Relaxed point defects in Cd4Te6Cl6O13 (P-1)

Each is one defect in a periodic cell, named by the atoms that it adds and removes. Nearby atoms may have rearranged, and its site needn't be the most stable one. Unless it was free, the lattice is the bulk crystal's, which may come from another functional.

One interstitial Cu atom (Cd16Cl24CuO52Te24, charge +1), loosely relaxed in r2SCAN+rVV10:
117
Lattice="-7.8718 -9.8497 -0.0173 -7.9127 9.8877 0.0125 -3.7975 -3.5184 -12.9636" pbc="T T T"
O -14.995 0.45 -12.55
Cd -10.765 -11.813 -12.497
O -10.395 -8.895 -12.474
Cd -6.851 -1.95 -12.529
Cd -14.744 -1.924 -12.535
Cd -10.774 -1.947 -12.497
O -7.084 0.444 -12.548
O -10.433 0.979 -12.46
O -18.585 -4.223 -12.199
O -10.67 -4.248 -12.206
O -14.725 -4.273 -12.115
O -6.827 -4.311 -12.097
Te -12.922 -8.086 -11.611
Te -8.475 -8.142 -11.565
O -12.078 -6.352 -11.584
Te -8.491 1.739 -11.558
Te -12.928 1.774 -11.589
O -12.106 3.511 -11.557
O -16.716 -1.4 -11.352
O -8.825 -1.41 -11.361
O -4.919 -1.362 -11.35
O -12.818 -1.347 -11.353
O -14.585 -7.129 -11.323
O -9.179 -6.243 -11.325
O -9.205 3.635 -11.32
O -6.687 -7.199 -11.239
Te -10.632 -5.162 -10.59
Te -10.657 4.71 -10.569
Te -14.714 -4.57 -10.278
Te -6.823 -4.58 -10.251
O -10.812 -12.338 -10.083
O -12.779 -3.968 -10.122
O -4.897 -3.97 -10.084
O -10.814 -2.469 -10.084
O -16.771 -3.969 -10.049
O -8.869 -3.975 -10.035
O -14.785 -2.636 -9.911
O -6.894 -2.629 -9.937
Te -12.671 -2.057 -9.644
Te -16.861 -2.037 -9.617
Te -8.943 -2.032 -9.616
Te -4.806 -2.046 -9.625
Cl -10.747 -9.348 -9.286
Cl -10.78 0.525 -9.276
Cl -6.842 0.304 -9.168
Cl -14.751 0.218 -9.007
Cl -8.791 -6.665 -7.983
Cl -12.803 -6.599 -8.028
Cl -12.757 3.216 -8.024
Cl -8.759 3.261 -7.959
Cd -10.8 -8.299 -7.022
Cl -6.831 -3.596 -6.974
Cl -10.783 -3.522 -6.982
Cd -10.735 1.555 -7.007
Cd -6.845 1.557 -6.967
Cd -14.72 1.812 -6.98
Cl -10.763 6.346 -6.961
Cl -14.741 -3.347 -6.876
Cu -14.746 -1.08 -6.821
Cl -12.816 0.085 -6.065
Cl -8.724 -9.795 -6.03
Cd -12.69 -4.979 -5.998
Cd -8.825 -4.931 -6.004
Cd -4.828 -4.949 -6.018
Cl -8.824 0.159 -5.991
Cl -4.859 0.155 -6.02
Cd -8.878 4.886 -5.96
Cl -10.746 -6.656 -5.031
Cl -10.867 3.202 -5.026
Cl -6.816 3.321 -4.999
Cl -6.786 -6.598 -4.925
Cl -12.73 -3.762 -3.796
Cl -4.842 -3.777 -3.789
Cl -8.823 -3.977 -3.693
Cl -8.852 5.878 -3.67
Te -10.624 -1.457 -3.394
Te -6.891 -1.452 -3.387
Te -2.743 -1.481 -3.394
Te -14.789 -1.444 -3.351
O -12.69 -0.854 -3.081
O -4.796 -0.871 -3.086
O -10.713 0.487 -2.964
O -2.815 0.467 -2.979
O -8.756 -1.004 -2.949
O -14.691 0.478 -2.899
O -6.793 0.47 -2.917
O -8.783 8.855 -2.929
Te -12.764 1.088 -2.735
Te -4.867 1.072 -2.748
Te -8.939 -8.226 -2.429
Te -8.958 1.652 -2.418
O -10.387 -7.143 -1.681
O -6.772 -2.137 -1.661
O -10.405 2.728 -1.662
O -4.998 3.637 -1.673
O -12.9 3.662 -1.678
O -14.672 -2.127 -1.627
O -10.75 -2.074 -1.648
O -2.867 -2.091 -1.646
O -7.491 -7.018 -1.418
Te -6.66 -5.288 -1.401
Te -11.089 -5.244 -1.441
O -7.506 2.858 -1.413
Te -11.118 4.631 -1.422
Te -6.665 4.586 -1.387
O -12.759 0.79 -0.893
O -4.858 0.773 -0.904
O -8.897 0.737 -0.801
O -1.021 0.713 -0.794
O -9.147 -4.472 -0.536
Cd -12.732 -1.561 -0.476
Cd -8.791 -1.564 -0.529
Cd -4.841 -1.575 -0.475
O -9.198 5.416 -0.509
Cd -8.834 8.303 -0.495
O -12.487 -3.943 -0.448
O -4.567 -3.95 -0.423

One interstitial Cu atom (Cd16Cl24CuO52Te24, charge +3), loosely relaxed in r2SCAN+rVV10:
117
Lattice="-7.8718 -9.8497 -0.0173 -7.9127 9.8877 0.0125 -3.7975 -3.5184 -12.9636" pbc="T T T"
O -15.171 0.411 -12.732
Cd -14.732 -1.995 -12.559
Cd -10.723 -2.033 -12.562
Cd -10.708 -11.794 -12.493
O -10.08 -8.968 -12.501
Cd -6.828 -1.914 -12.501
O -7.004 0.521 -12.461
O -10.621 1.109 -12.487
O -10.596 -4.378 -12.187
O -18.565 -4.206 -12.196
O -14.796 -4.297 -12.085
O -6.881 -4.324 -12.104
Te -8.372 -8.08 -11.937
Te -12.758 1.708 -11.711
O -12.108 3.496 -11.644
Te -13.003 -8.058 -11.528
Te -8.52 1.792 -11.508
O -14.575 2.622 -11.475
O -12.187 -6.279 -11.437
O -12.803 -1.358 -11.379
O -8.841 -1.443 -11.368
O -16.665 -1.382 -11.296
O -4.878 -1.334 -11.331
O -9.209 3.658 -11.274
O -14.655 -7.102 -11.197
O -9.261 -6.68 -10.947
Te -10.679 4.742 -10.56
Te -10.865 -5.023 -10.471
Te -14.776 -4.6 -10.25
Te -6.836 -4.588 -10.256
O -12.739 -3.994 -10.18
O -10.778 -12.327 -10.069
O -4.888 -3.965 -10.138
O -10.81 -2.615 -10.101
O -16.767 -3.973 -10.006
O -8.835 -4.02 -10.005
O -14.732 -2.656 -9.911
O -6.877 -2.633 -9.949
Te -12.655 -2.041 -9.66
Te -8.911 -2.073 -9.619
Te -4.789 -2.06 -9.621
Te -16.835 -2.038 -9.569
Cu -8.747 -8.062 -9.546
Cl -10.855 0.399 -9.301
Cl -10.722 -9.314 -9.19
Cl -6.88 0.274 -9.195
Cl -14.93 0.484 -9.097
Cl -12.762 -6.705 -7.977
Cl -8.857 3.144 -7.997
Cl -12.864 3.126 -7.936
Cl -8.784 -6.69 -7.759
Cl -14.758 -3.588 -6.975
Cl -10.815 -3.589 -7.012
Cl -6.882 -3.625 -6.995
Cd -10.821 1.522 -6.993
Cd -6.929 1.525 -6.97
Cl -10.803 6.285 -7.023
Cd -10.9 -8.347 -6.771
Cd -14.698 1.551 -6.632
Cl -8.853 -9.742 -6.001
Cd -12.808 -4.967 -5.989
Cd -4.854 -4.972 -6.033
Cl -12.758 0.041 -6.023
Cl -8.889 0.099 -6.031
Cl -4.978 0.074 -6.005
Cd -8.864 4.871 -6.012
Cd -8.861 -4.804 -5.874
Cl -10.839 3.248 -4.985
Cl -6.87 3.229 -4.961
Cl -10.793 -6.543 -4.928
Cl -6.84 -6.522 -4.832
Cl -12.734 -3.773 -3.75
Cl -4.845 -3.691 -3.848
Cl -8.863 5.951 -3.713
Cl -8.797 -3.879 -3.57
Te -10.657 -1.468 -3.392
Te -14.799 -1.436 -3.386
Te -6.877 -1.422 -3.418
Te -2.716 -1.435 -3.425
O -4.804 -0.817 -3.066
O -12.695 -0.87 -3.028
O -8.763 -0.896 -3.009
O -2.822 0.527 -2.957
O -8.779 8.932 -2.956
O -14.689 0.496 -2.932
O -10.726 0.47 -2.922
O -6.8 0.5 -2.896
Te -12.784 1.088 -2.757
Te -4.864 1.127 -2.744
Te -8.896 1.453 -2.487
Te -8.961 -8.185 -2.409
O -12.86 3.69 -1.931
O -14.709 -2.112 -1.652
O -6.79 -2.095 -1.687
O -2.826 -2.042 -1.679
O -10.347 2.7 -1.679
Te -10.99 4.512 -1.652
O -10.383 -7.097 -1.621
O -10.733 -2.079 -1.642
Te -6.559 -5.272 -1.49
O -4.986 3.661 -1.535
O -7.454 -6.947 -1.381
Te -11.104 -5.199 -1.38
O -7.451 2.791 -1.441
Te -6.723 4.546 -1.439
O -4.868 0.827 -0.897
O -12.788 0.851 -0.898
O -8.868 0.666 -0.795
O -1.011 0.764 -0.771
O -4.633 -3.787 -0.663
Cd -4.815 -1.481 -0.572
O -9.187 5.234 -0.63
Cd -8.775 -1.683 -0.549
Cd -12.764 -1.548 -0.5
Cd -8.829 8.372 -0.52
O -9.106 -4.345 -0.433
O -12.49 -3.913 -0.39

One interstitial Cu atom (Cd16Cl24CuO52Te24, charge -1), loosely relaxed in r2SCAN+rVV10:
117
Lattice="-7.8718 -9.8497 -0.0173 -7.9127 9.8877 0.0125 -3.7975 -3.5184 -12.9636" pbc="T T T"
O -14.771 0.535 -12.673
O -10.468 0.946 -12.618
Cd -10.717 -11.621 -12.465
O -10.405 -9.086 -12.487
Cd -14.659 -1.969 -12.518
Cd -6.83 -1.85 -12.51
O -7.032 0.561 -12.489
Cd -10.715 -2.047 -12.429
O -10.728 -4.324 -12.124
O -18.559 -4.051 -12.134
O -14.757 -4.304 -12.036
O -6.792 -4.193 -12.049
Te -13.096 2.16 -12.025
Te -8.535 -8.154 -11.638
Te -13.138 -8.079 -11.551
Te -8.666 1.789 -11.618
O -9.45 3.619 -11.365
O -12.355 3.929 -11.366
O -6.906 -7.027 -11.347
O -9.367 -6.374 -11.305
O -12.227 -6.326 -11.341
O -16.561 -1.35 -11.349
O -8.785 -1.423 -11.278
O -4.921 -1.241 -11.298
O -14.752 -7.089 -11.158
O -12.729 -1.411 -11.243
Te -10.749 -5.256 -10.515
Te -10.8 4.827 -10.531
Cu -12.61 0.541 -10.318
Te -14.765 -4.572 -10.194
Te -6.728 -4.517 -10.217
O -10.728 -12.078 -10.076
O -12.756 -4.045 -10.031
O -8.752 -4.011 -9.989
O -16.729 -3.87 -9.965
O -4.779 -3.798 -10.013
O -10.761 -2.528 -9.999
O -14.687 -2.616 -9.879
O -6.81 -2.577 -9.838
Te -16.754 -1.943 -9.601
Te -4.736 -1.885 -9.57
Te -12.617 -2.172 -9.51
Te -8.868 -2.098 -9.547
Cl -10.741 -9.144 -9.298
Cl -10.673 0.521 -9.182
Cl -6.91 0.321 -9.106
Cl -14.613 0.37 -9.128
Cl -12.811 -6.653 -7.936
Cl -8.704 -6.657 -7.911
Cl -12.735 3.235 -7.931
Cl -8.818 3.228 -7.926
Cl -10.789 6.377 -7.002
Cd -10.755 -8.326 -6.935
Cl -14.685 -3.526 -6.935
Cl -10.759 -3.548 -6.919
Cl -6.833 -3.52 -6.883
Cd -14.714 1.594 -6.878
Cd -10.773 1.627 -6.871
Cd -6.853 1.556 -6.906
Cl -8.779 -9.76 -6.048
Cd -12.74 -4.975 -5.963
Cd -8.788 -4.963 -5.963
Cd -4.83 -4.909 -6.004
Cl -4.868 0.137 -5.978
Cl -12.719 0.15 -6.037
Cl -8.837 0.156 -5.97
Cd -8.826 4.981 -6.009
Cl -10.792 -6.616 -4.98
Cl -6.753 -6.587 -4.927
Cl -6.881 3.266 -4.915
Cl -10.775 3.35 -4.925
Cl -12.801 -3.741 -3.779
Cl -4.814 -3.749 -3.768
Cl -8.853 6.103 -3.767
Cl -8.806 -3.953 -3.657
Te -6.874 -1.556 -3.355
Te -10.765 -1.544 -3.423
Te -14.873 -1.362 -3.339
Te -2.812 -1.333 -3.315
O -12.735 -0.861 -3.064
O -10.732 0.397 -3.114
O -8.813 -0.976 -3.02
O -4.893 -0.858 -2.971
O -0.929 -0.858 -2.922
O -6.89 0.359 -2.909
O -14.69 0.545 -2.867
O -2.944 0.572 -2.856
Te -12.741 1.127 -2.702
Te -4.99 1.139 -2.583
Te -8.896 1.219 -2.522
Te -8.863 -8.072 -2.381
O -10.638 2.382 -1.804
O -10.811 -2.057 -1.65
O -12.841 3.553 -1.717
O -10.251 -6.988 -1.581
O -6.853 -2.171 -1.609
O -14.78 -2.049 -1.611
O -2.871 -2.004 -1.579
O -7 2.377 -1.557
O -4.843 3.617 -1.639
Te -10.792 4.266 -1.622
O -7.425 -6.983 -1.512
Te -6.862 4.281 -1.54
Te -11.134 -5.153 -1.439
Te -6.444 -5.235 -1.388
O -8.841 4.084 -1.225
O -12.737 0.758 -0.876
O -8.86 -8.987 -0.756
O -8.951 0.58 -0.775
O -4.885 0.713 -0.772
O -4.818 -4.007 -0.497
Cd -8.862 -1.736 -0.463
Cd -8.85 8.548 -0.464
O -9.223 -4.176 -0.42
O -12.467 -3.854 -0.438
Cd -4.856 -1.635 -0.394
Cd -12.824 -1.528 -0.437

One interstitial Cu atom (Cd16Cl24CuO52Te24, atomic moments summing to 0.7 μB), loosely relaxed in r2SCAN+rVV10:
117
Lattice="-7.8718 -9.8497 -0.0173 -7.9127 9.8877 0.0125 -3.7975 -3.5184 -12.9636" pbc="T T T"
O -15.036 0.426 -12.552
O -7.052 0.398 -12.578
O -10.388 -8.975 -12.463
Cd -14.791 -1.956 -12.475
Cd -6.818 -1.977 -12.532
Cd -10.773 -1.934 -12.486
O -10.384 0.831 -12.502
Cd -10.726 -11.833 -12.413
O -10.681 -4.259 -12.176
O -10.75 5.607 -12.178
O -14.626 -4.33 -12.141
O -6.855 -4.292 -12.06
Te -8.5 -8.158 -11.599
Te -12.994 -8.101 -11.63
O -12.126 -6.366 -11.56
Te -8.537 1.622 -11.611
Te -12.973 1.773 -11.6
O -12.154 3.487 -11.574
O -9.356 3.447 -11.503
O -14.651 -7.155 -11.36
O -8.771 -1.412 -11.357
O -6.731 -7.175 -11.344
O -9.207 -6.263 -11.332
O -16.707 -1.506 -11.265
O -4.903 -1.404 -11.306
O -12.871 -1.334 -11.345
Te -10.672 -5.202 -10.577
Te -10.567 4.652 -10.592
Te -14.698 -4.615 -10.294
O -16.706 -4.212 -10.309
Te -6.846 -4.578 -10.218
O -12.713 -3.963 -10.116
O -10.817 -2.339 -10.134
O -10.806 -12.319 -9.962
O -8.906 -3.967 -9.989
O -4.918 -3.986 -10.021
O -14.754 -2.682 -9.905
O -6.909 -2.639 -9.876
Te -12.691 -2.063 -9.642
Te -4.812 -2.082 -9.572
Te -8.95 -2.021 -9.61
Te -16.846 -2.058 -9.452
Cl -10.882 -8.993 -9.287
Cl -10.786 0.641 -9.292
Cl -6.818 0.321 -9.151
Cl -14.566 0.493 -9.035
Cu -8.855 -9.68 -8.499
Cl -12.848 -6.567 -7.954
Cl -8.73 -6.62 -7.872
Cl -8.767 3.232 -7.941
Cl -12.756 3.304 -7.917
Cl -10.793 -3.499 -6.992
Cd -10.74 1.566 -6.968
Cd -10.91 -8.122 -6.879
Cl -6.801 -3.506 -6.889
Cl -14.756 -3.445 -6.863
Cd -6.881 1.537 -6.931
Cd -14.593 1.737 -6.774
Cl -10.757 6.401 -6.843
Cl -8.827 -9.655 -6.106
Cd -12.796 -4.868 -6.009
Cd -4.8 -4.903 -5.962
Cd -8.811 -4.84 -5.996
Cl -8.83 0.104 -5.997
Cl -4.847 0.142 -6.032
Cl -12.716 0.173 -5.978
Cd -8.814 4.911 -5.952
Cl -10.802 3.251 -4.974
Cl -10.809 -6.511 -4.943
Cl -6.815 3.239 -4.936
Cl -6.788 -6.547 -4.833
Cl -12.742 -3.76 -3.763
Cl -8.807 -3.954 -3.668
Cl -4.854 -3.785 -3.719
Cl -8.821 5.862 -3.623
Te -14.783 -1.468 -3.368
Te -10.635 -1.472 -3.388
Te -6.905 -1.476 -3.359
Te -2.747 -1.497 -3.372
O -12.694 -0.883 -3.058
O -4.805 -0.9 -3.064
O -2.821 0.448 -2.99
O -8.78 8.856 -2.965
O -8.769 -1.009 -2.941
O -6.801 0.449 -2.915
O -14.687 0.457 -2.902
O -10.72 0.46 -2.929
Te -4.866 1.047 -2.744
Te -12.756 1.061 -2.717
Te -8.891 -8.253 -2.416
Te -8.929 1.624 -2.413
O -10.341 -7.164 -1.685
O -10.759 -2.117 -1.653
O -12.884 3.597 -1.693
O -4.954 3.573 -1.744
O -14.677 -2.146 -1.642
O -6.795 -2.142 -1.628
O -2.853 -2.079 -1.612
O -10.374 2.706 -1.629
Te -11.053 -5.274 -1.473
O -7.461 2.811 -1.474
O -7.472 -7.074 -1.396
Te -6.618 -5.34 -1.389
Te -6.603 4.534 -1.428
Te -11.087 4.579 -1.427
O -12.755 0.755 -0.875
O -4.86 0.759 -0.899
O -8.855 0.729 -0.791
O -1.019 0.683 -0.784
O -9.164 -4.463 -0.554
O -12.501 -4.045 -0.513
O -4.644 -3.992 -0.469
Cd -12.719 -1.596 -0.47
Cd -8.822 -1.557 -0.5
O -9.21 5.338 -0.531
Cd -8.814 8.292 -0.479
Cd -4.852 -1.589 -0.45

One interstitial Cu atom (Cd16Cl24CuO52Te24, charge +2, atomic moments summing to 0.9 μB), loosely relaxed in r2SCAN+rVV10:
117
Lattice="-7.8718 -9.8497 -0.0173 -7.9127 9.8877 0.0125 -3.7975 -3.5184 -12.9636" pbc="T T T"
O -15.087 0.389 -12.636
Cd -10.745 -11.79 -12.509
O -10.34 -8.938 -12.533
Cd -10.785 -1.989 -12.503
Cd -14.744 -1.931 -12.532
Cd -6.854 -1.924 -12.528
O -7.021 0.491 -12.501
O -10.575 1.092 -12.462
O -10.658 -4.278 -12.184
O -18.593 -4.187 -12.171
O -6.826 -4.312 -12.068
O -14.747 -4.232 -12.07
Te -8.532 -8.264 -11.661
Te -12.722 1.715 -11.655
Te -12.962 -8.12 -11.618
O -12.085 -6.368 -11.568
O -12.048 3.503 -11.565
Te -8.469 1.808 -11.528
O -8.853 -1.385 -11.377
O -4.888 -1.334 -11.354
O -14.586 -7.093 -11.315
O -9.203 -6.311 -11.308
O -16.73 -1.344 -11.31
O -12.821 -1.304 -11.337
O -9.167 3.695 -11.286
O -14.529 2.573 -11.177
Te -10.661 -5.251 -10.601
Te -10.634 4.752 -10.543
Te -14.717 -4.506 -10.224
Te -6.846 -4.451 -10.22
O -12.785 -3.919 -10.096
O -10.818 -2.439 -10.081
O -10.816 -12.317 -10.037
O -16.779 -3.915 -10.005
O -8.832 -3.947 -9.967
O -4.93 -3.922 -9.994
O -6.889 -2.52 -9.963
O -14.791 -2.562 -9.889
Te -16.872 -1.988 -9.574
Te -12.667 -2.016 -9.624
Te -8.977 -1.969 -9.618
Te -4.79 -1.962 -9.606
Cl -10.725 -9.289 -9.308
Cu -6.814 -7.093 -9.287
Cl -10.768 0.563 -9.277
Cl -6.862 0.352 -9.209
Cl -14.71 0.515 -8.942
Cl -12.772 -6.693 -8.019
Cl -12.768 3.224 -8.006
Cl -8.789 3.189 -7.955
Cl -8.64 -6.724 -7.945
Cl -6.816 -3.632 -7.052
Cd -10.917 -8.428 -6.965
Cl -10.761 -3.574 -7.004
Cl -10.732 6.337 -6.965
Cl -14.698 -3.554 -6.945
Cd -10.691 1.497 -6.945
Cd -6.871 1.533 -6.95
Cd -14.787 1.311 -6.439
Cl -8.951 -9.899 -6.022
Cd -12.736 -4.99 -6.025
Cd -8.812 -4.898 -5.995
Cd -4.784 -4.92 -6.029
Cl -4.96 0.021 -6.032
Cl -12.66 0.056 -5.991
Cl -8.797 0.054 -6.003
Cd -8.793 4.893 -5.979
Cl -10.713 -6.666 -5.099
Cl -10.843 3.239 -5.039
Cl -6.772 -6.583 -4.928
Cl -6.81 3.213 -4.946
Cl -12.717 -3.818 -3.774
Cl -4.861 -3.757 -3.808
Cl -8.829 -3.998 -3.673
Cl -8.84 5.887 -3.672
Te -14.789 -1.469 -3.351
Te -10.631 -1.485 -3.364
Te -6.892 -1.47 -3.366
Te -2.737 -1.494 -3.375
O -4.798 -0.883 -3.064
O -12.693 -0.882 -3.015
O -14.688 0.477 -2.964
O -2.825 0.461 -2.962
O -8.761 -1.025 -2.93
O -6.798 0.443 -2.862
O -10.712 0.458 -2.932
O -8.778 8.869 -2.92
Te -12.762 1.075 -2.737
Te -4.881 1.053 -2.718
Te -8.972 -8.244 -2.437
Te -8.962 1.625 -2.419
O -12.918 3.685 -1.792
O -10.411 -7.137 -1.68
O -10.413 2.714 -1.694
O -6.774 -2.173 -1.647
O -14.682 -2.119 -1.611
O -10.742 -2.095 -1.612
O -2.854 -2.082 -1.621
O -5.011 3.629 -1.555
Te -6.681 -5.297 -1.475
Te -11.125 4.619 -1.477
O -7.506 -7.013 -1.444
Te -11.103 -5.244 -1.423
O -7.516 2.858 -1.401
Te -6.693 4.588 -1.407
O -12.798 0.825 -0.885
O -4.85 0.753 -0.874
O -8.903 0.734 -0.784
O -1.033 0.726 -0.785
O -9.114 -4.471 -0.537
Cd -8.781 -1.574 -0.523
Cd -4.841 -1.597 -0.455
Cd -12.723 -1.533 -0.47
O -9.219 5.398 -0.534
Cd -8.825 8.313 -0.484
O -12.509 -3.93 -0.424
O -4.526 -3.942 -0.441
